Relaxed structures: Fm-3m CaF2(110) on Pmc21 InGaN2(100) [wurtzite (11-20)]

3 cells of CaF2(110) on 2 of InGaN2(100), with [001] along [001]; the film is strained by +1.6% and +0.4% in the plane and −1.0% along its normal. The learned potential PET-MAD placed the film on the substrate, for up to three pairs of terminations. DFT then relaxed up to 6 Å on each side of the interface, with the rest of the substrate held and the rest of the film rigid, and the same atoms of each slab alone.

The strained slab of Fm-3m CaF2(110) alone (30 Ca and 60 F atoms), relaxed in r2SCAN+rVV10:
90
Lattice="5.4497 0 0 0 11.697 0 0 0 30.24" pbc="T T F"
F 1.984 0.878 6.577
F 4.556 0.878 6.577
F 1.984 4.777 6.577
F 4.556 4.777 6.577
F 1.984 8.676 6.577
F 4.556 8.676 6.577
Ca 3.27 2.827 6.737
Ca 3.27 6.726 6.737
Ca 3.27 10.625 6.737
Ca 0.545 0.878 8.4
Ca 0.545 4.777 8.4
Ca 0.545 8.676 8.4
F 1.891 2.828 8.499
F 4.649 2.828 8.499
F 1.891 6.727 8.499
F 4.649 6.727 8.499
F 1.891 10.626 8.499
F 4.649 10.626 8.499
F 1.915 0.879 10.365
F 4.624 0.879 10.366
Ca 3.27 2.828 10.399
F 1.915 4.778 10.365
F 4.624 4.778 10.366
Ca 3.27 6.727 10.399
F 1.915 8.677 10.365
F 4.624 8.677 10.366
Ca 3.27 10.626 10.399
Ca 0.545 0.88 12.27
F 1.897 2.829 12.269
F 4.641 2.829 12.27
Ca 0.545 4.779 12.27
F 1.897 6.728 12.269
F 4.641 6.728 12.27
Ca 0.545 8.678 12.27
F 1.897 10.627 12.269
F 4.641 10.627 12.27
F 1.916 0.879 14.17
F 4.622 0.88 14.17
Ca 3.269 2.829 14.17
F 1.916 4.778 14.17
F 4.622 4.779 14.17
Ca 3.269 6.728 14.17
F 1.916 8.677 14.17
F 4.622 8.678 14.17
Ca 3.269 10.627 14.17
Ca 0.545 0.88 16.07
F 1.897 2.829 16.07
F 4.641 2.829 16.07
Ca 0.545 4.779 16.07
F 1.897 6.728 16.07
F 4.641 6.728 16.07
Ca 0.545 8.678 16.07
F 1.897 10.627 16.07
F 4.641 10.627 16.07
F 1.916 0.879 17.971
F 4.622 0.88 17.97
Ca 3.269 2.829 17.97
F 1.916 4.778 17.971
F 4.622 4.779 17.97
Ca 3.269 6.728 17.97
F 1.916 8.677 17.971
F 4.622 8.678 17.97
Ca 3.269 10.627 17.97
Ca 0.545 0.88 19.843
Ca 0.545 4.779 19.843
Ca 0.545 8.678 19.843
F 1.901 2.828 19.881
F 4.641 2.828 19.881
F 1.901 6.727 19.881
F 4.641 6.727 19.881
F 1.901 10.626 19.881
F 4.641 10.626 19.881
F 1.923 0.877 21.744
F 4.612 0.877 21.745
F 1.923 4.776 21.744
F 4.612 4.776 21.745
F 1.923 8.675 21.744
F 4.612 8.675 21.745
Ca 3.269 2.826 21.849
Ca 3.269 6.725 21.849
Ca 3.269 10.624 21.849
Ca 0.544 0.876 23.5
Ca 0.544 4.775 23.5
Ca 0.544 8.674 23.5
F 1.826 2.826 23.679
F 4.714 2.825 23.683
F 1.826 6.725 23.679
F 4.714 6.724 23.683
F 1.826 10.624 23.679
F 4.714 10.623 23.683

The interface (30 Ca, 60 F, 28 Ga, 28 In and 56 N atoms), relaxed in r2SCAN+rVV10:
202
Lattice="5.4497 0 0 0 11.697 0 0 0 56" pbc="T T F"
N 1.891 2.066 7.343
N 4.616 3.784 7.339
N 1.891 7.915 7.343
N 4.616 9.632 7.339
Ga 0.09 2.215 7.666
Ga 2.816 3.635 7.665
Ga 0.09 8.063 7.666
Ga 2.816 9.484 7.665
In 2.705 0.974 8.977
In 5.43 4.876 8.976
In 2.705 6.823 8.977
In 5.43 10.724 8.976
N 4.872 1.088 9.083
N 2.149 4.763 9.083
N 4.872 6.936 9.083
N 2.149 10.611 9.083
N 1.956 2.067 10.705
N 4.682 3.783 10.703
N 1.956 7.915 10.705
N 4.682 9.631 10.703
Ga 0.01 2.002 10.756
Ga 2.736 3.847 10.755
Ga 0.01 7.85 10.756
Ga 2.736 9.695 10.755
In 2.726 1.012 12.39
N 4.896 1.078 12.39
In 0.001 4.837 12.39
N 2.172 4.771 12.39
In 2.726 6.86 12.39
N 4.896 6.926 12.39
N 2.172 10.619 12.39
In 0.001 10.685 12.39
Ga 0.007 1.987 14.061
N 1.951 2.085 14.061
N 4.676 3.763 14.061
Ga 2.732 3.862 14.061
Ga 0.007 7.835 14.061
N 1.951 7.934 14.061
N 4.676 9.612 14.061
Ga 2.732 9.71 14.061
In 2.726 1.012 15.731
N 4.896 1.078 15.731
In 0.001 4.837 15.731
N 2.172 4.771 15.731
In 2.726 6.86 15.731
N 4.896 6.926 15.731
N 2.172 10.619 15.731
In 0.001 10.685 15.731
Ga 0.007 1.987 17.402
N 1.951 2.085 17.402
N 4.676 3.763 17.402
Ga 2.732 3.862 17.402
Ga 0.007 7.835 17.402
N 1.951 7.934 17.402
N 4.676 9.612 17.402
Ga 2.732 9.71 17.402
In 2.726 1.012 19.073
N 4.896 1.078 19.073
In 0.001 4.837 19.073
N 2.172 4.771 19.073
In 2.726 6.86 19.073
N 4.896 6.926 19.073
N 2.172 10.619 19.073
In 0.001 10.685 19.073
Ga 0.007 1.987 20.743
N 1.951 2.085 20.743
N 4.676 3.763 20.743
Ga 2.732 3.862 20.743
Ga 0.007 7.835 20.743
N 1.951 7.934 20.743
N 4.676 9.612 20.743
Ga 2.732 9.71 20.743
In 2.726 1.012 22.414
N 4.896 1.078 22.414
In 0.001 4.837 22.414
N 2.172 4.771 22.414
In 2.726 6.86 22.414
N 4.896 6.926 22.414
N 2.172 10.619 22.414
In 0.001 10.685 22.414
Ga 0.007 1.987 24.084
N 1.951 2.085 24.084
N 4.676 3.763 24.084
Ga 2.732 3.862 24.084
Ga 0.007 7.835 24.084
N 1.951 7.934 24.084
N 4.676 9.612 24.084
Ga 2.732 9.71 24.084
N 4.894 1.095 25.729
In 0.005 4.831 25.739
N 4.906 6.925 25.739
In 5.444 10.703 25.73
In 2.723 0.999 25.754
N 2.179 4.78 25.752
In 2.726 6.884 25.777
N 2.163 10.599 25.757
Ga 0.017 1.976 27.429
N 1.959 2.084 27.439
Ga 2.714 3.85 27.439
Ga 0.015 7.847 27.399
N 4.635 9.589 27.385
N 4.667 3.771 27.456
N 1.97 7.91 27.537
Ga 2.692 9.728 27.499
In 0.082 5.021 28.924
In 0.003 10.755 28.905
In 2.859 0.967 29.018
N 4.934 1.075 29.016
N 2.142 4.65 29.114
In 2.885 6.661 29.06
N 4.95 7.025 29.051
N 2.104 10.675 29.1
F 4.99 9.88 30.968
Ca 0.592 7.804 31.142
F 2.588 1.608 31.162
F 2.551 6.717 31.195
F 5.297 5.286 31.279
Ca 1.239 3.489 31.438
Ca 1.19 11.427 31.632
F 0.074 1.687 31.847
F 1.964 9.39 32.006
F 2.613 3.728 33.13
F 5.232 7.618 33.17
Ca 3.906 5.67 33.312
Ca 3.931 1.743 33.364
F 5.283 3.737 33.414
Ca 3.726 9.493 33.398
F 5.195 11.326 33.412
F 2.543 11.597 33.413
F 2.71 7.502 33.742
F 2.48 1.802 35.236
F 5.215 5.688 35.237
F 5.218 1.713 35.268
Ca 1.114 3.692 35.286
F 2.493 5.486 35.264
Ca 1.112 7.584 35.264
F 5.161 9.467 35.276
F 2.412 9.597 35.301
Ca 1.094 11.473 35.286
Ca 3.823 1.726 37.169
F 2.47 3.675 37.169
F 5.175 3.676 37.169
Ca 3.823 5.625 37.169
F 2.47 7.574 37.169
F 5.175 7.575 37.169
Ca 3.823 9.524 37.169
F 2.47 11.473 37.169
F 5.175 11.474 37.169
F 2.45 1.726 39.069
F 5.194 1.726 39.07
Ca 1.098 3.676 39.069
F 2.45 5.625 39.069
F 5.194 5.625 39.07
Ca 1.098 7.575 39.069
F 2.45 9.524 39.069
F 5.194 9.524 39.07
Ca 1.098 11.474 39.069
Ca 3.823 1.726 40.97
F 2.47 3.675 40.97
F 5.175 3.676 40.969
Ca 3.823 5.625 40.97
F 2.47 7.574 40.97
F 5.175 7.575 40.969
Ca 3.823 9.524 40.97
F 2.47 11.473 40.97
F 5.175 11.474 40.969
F 2.45 1.726 42.87
F 5.194 1.726 42.87
Ca 1.098 3.676 42.87
F 2.45 5.625 42.87
F 5.194 5.625 42.87
Ca 1.098 7.575 42.87
F 2.45 9.524 42.87
F 5.194 9.524 42.87
Ca 1.098 11.474 42.87
Ca 3.823 1.726 44.742
Ca 3.823 5.625 44.742
Ca 3.823 9.524 44.742
F 2.47 3.674 44.781
F 5.179 3.674 44.781
F 2.47 7.573 44.781
F 5.179 7.573 44.781
F 2.47 11.472 44.781
F 5.179 11.472 44.781
F 2.44 1.724 46.645
F 5.201 1.724 46.644
F 2.44 5.623 46.645
F 5.201 5.622 46.644
F 2.44 9.522 46.645
F 5.201 9.521 46.644
Ca 1.098 3.673 46.749
Ca 1.098 7.572 46.749
Ca 1.098 11.471 46.749
Ca 3.822 1.722 48.399
Ca 3.822 5.621 48.399
Ca 3.822 9.52 48.399
F 2.543 3.672 48.582
F 5.104 3.673 48.579
F 2.543 7.571 48.582
F 5.104 7.572 48.579
F 2.543 11.47 48.582
F 5.104 11.471 48.579
